Relaxed structures from a DFT study of these cases:
- HfCl4 adsorbed on a full inhibitor layer of (dimethylamino)dimethyl(octyl)silane (bound by SiMe2(nOct)(NMe2) → SiC12H28N* + ½ H2; 1.3 per nm²) on bare Cu(111)
- the reaction HfCl4 → HfCl3* + Cl* at a full inhibitor layer of (dimethylamino)dimethyl(octyl)silane (bound by SiMe2(nOct)(NMe2) → SiC12H28N* + ½ H2; 1.3 per nm²) on bare Cu(111)
- the reaction [C12H28NSi]* + HfCl4 → Cl* + [C12H28NSi]HfCl3* at a full inhibitor layer of (dimethylamino)dimethyl(octyl)silane (bound by SiMe2(nOct)(NMe2) → SiC12H28N* + ½ H2; 1.3 per nm²) on bare Cu(111)
- HfCl4 adsorbed on a full inhibitor layer of (dimethylamino)dimethyl(octyl)silane (bound by SiMe2(nOct)(NMe2) → SiC12H28N* + ½ H2; 1.3 per nm²), less one molecule per cell, on bare Cu(111)
- the reaction HfCl4 → HfCl3* + Cl* at a full inhibitor layer of (dimethylamino)dimethyl(octyl)silane (bound by SiMe2(nOct)(NMe2) → SiC12H28N* + ½ H2; 1.3 per nm²), less one molecule per cell, on bare Cu(111)

They can include metastable forms and reference structures, such as a clean host or a free molecule. Learned potentials proposed many of the starting structures, and made any amorphous part.

A slab (C12Cl4Cu108H28HfNSi), relaxed in r2SCAN+rVV10 with the first 54 atoms held:
155
Lattice="13.0813 0 0 -6.5407 11.3288 0 0 0 25" pbc="T T F"
Cu 2.907 0 6
Cu 7.267 0 6
Cu 11.628 0 6
Cu 0.727 1.259 6
Cu 5.087 1.259 6
Cu 9.448 1.259 6
Cu -1.454 2.518 6
Cu 2.907 2.518 6
Cu 7.267 2.518 6
Cu 0.727 3.776 6
Cu 5.087 3.776 6
Cu 9.448 3.776 6
Cu -1.454 5.035 6
Cu 2.907 5.035 6
Cu 7.267 5.035 6
Cu -3.634 6.294 6
Cu 0.727 6.294 6
Cu 5.087 6.294 6
Cu -1.454 7.553 6
Cu 2.907 7.553 6
Cu 7.267 7.553 6
Cu -3.634 8.811 6
Cu 0.727 8.811 6
Cu 5.087 8.811 6
Cu -5.814 10.07 6
Cu -1.453 10.07 6
Cu 2.907 10.07 6
Cu 1.454 0 8.056
Cu 5.814 0 8.056
Cu 10.174 0 8.056
Cu -0.727 1.259 8.056
Cu 3.634 1.259 8.056
Cu 7.994 1.259 8.056
Cu 1.454 2.518 8.056
Cu 5.814 2.518 8.056
Cu 10.174 2.518 8.056
Cu -0.727 3.776 8.056
Cu 3.634 3.776 8.056
Cu 7.994 3.776 8.056
Cu -2.907 5.035 8.056
Cu 1.454 5.035 8.056
Cu 5.814 5.035 8.056
Cu -0.727 6.294 8.056
Cu 3.634 6.294 8.056
Cu 7.994 6.294 8.056
Cu -2.907 7.553 8.056
Cu 1.454 7.553 8.056
Cu 5.814 7.553 8.056
Cu -5.087 8.811 8.056
Cu -0.727 8.811 8.056
Cu 3.634 8.811 8.056
Cu -2.907 10.07 8.056
Cu 1.454 10.07 8.056
Cu 5.814 10.07 8.056
Cu 2.173 1.24 10.096
Cu 6.528 1.245 10.09
Cu 10.888 1.252 10.09
Cu -0.005 2.511 10.09
Cu 4.349 2.502 10.079
Cu 8.715 2.504 10.087
Cu -2.181 3.779 10.12
Cu 2.195 3.792 10.134
Cu 6.543 3.776 10.093
Cu -0.009 5.03 10.114
Cu 4.348 5.041 10.141
Cu 8.702 5.025 10.117
Cu -2.178 6.287 10.112
Cu 6.537 6.283 10.088
Cu -0.011 7.534 10.121
Cu 4.363 7.526 10.104
Cu 8.705 7.543 10.1
Cu -2.178 8.78 10.089
Cu 2.169 8.795 10.086
Cu 6.544 8.794 10.101
Cu -4.369 10.07 10.076
Cu -0.016 10.059 10.091
Cu 4.348 10.057 10.08
Cu -2.198 11.317 10.078
Cu 2.163 11.317 10.093
Cu 6.532 11.319 10.095
Cu 2.171 6.258 10.177
Cu 0.723 1.236 12.125
Cu 5.077 1.213 12.13
Cu 9.427 1.24 12.123
Cu 2.899 2.475 12.103
Cu 7.261 2.483 12.126
Cu 11.619 2.477 12.128
Cu 0.741 3.731 12.11
Cu 5.093 3.696 12.063
Cu 9.411 3.748 12.132
Cu 9.416 6.286 12.104
Cu 2.905 7.576 12.112
Cu -3.661 8.821 12.117
Cu 0.73 8.832 12.117
Cu 5.079 8.842 12.091
Cu -5.811 10.066 12.145
Cu -1.484 10.072 12.124
Cu 2.895 10.076 12.121
Cu 0.71 11.319 12.14
Cu 5.081 11.318 12.109
Cu -1.489 4.966 12.167
Cu 7.238 5.017 12.184
Cu 0.744 6.287 12.185
Cu 5.123 6.31 12.175
Cu -1.507 7.613 12.212
Cu 7.259 7.553 12.173
Cu -3.639 11.3 12.183
Cu 2.96 5.027 12.376
C 6.18 6.144 13.92
Cl -0.861 6.227 14.019
H 6.739 5.232 14.204
H 11.546 1.649 14.318
H 6.81 6.972 14.289
H 3.278 8.119 14.364
H 3.158 2.885 14.496
H 4.855 3.397 14.507
H 10.05 3.619 14.537
Hf -2.775 9.674 14.526
H 3.893 10.607 14.491
N 3.434 4.986 14.555
H 5.679 8.97 14.566
C 3.86 3.617 14.912
H 1.415 4.494 14.923
H 1.766 6.224 14.979
Si 4.698 6.183 15.067
C 2.149 5.24 15.239
C 3.921 7.88 15.228
H 6.332 11.212 15.204
C 11.548 1.55 15.422
H 7.747 3.312 15.42
C 4.962 8.99 15.404
Cl 2.762 0.233 15.456
H 9.403 1.367 15.459
Cl -3.93 7.912 15.547
Cl -0.639 9.651 15.46
C 4.366 10.39 15.465
C 9.896 3.45 15.618
C 11.961 0.122 15.767
H -0.764 2.249 15.773
H 8.333 4.943 15.796
C 10.181 1.986 15.924
H 3.886 3.476 15.999
C 8.489 3.88 15.993
H 10.633 4.087 16.118
H 3.247 7.867 16.094
H 3.557 10.423 16.202
H 2.257 5.171 16.331
H 5.562 8.806 16.304
H 12.239 0.061 16.826
H 5.826 4.739 16.778
C 5.288 5.689 16.777
H 10.105 1.815 17.006
H 8.293 3.706 17.055
H 5.983 6.451 17.141
H 4.468 5.621 17.496
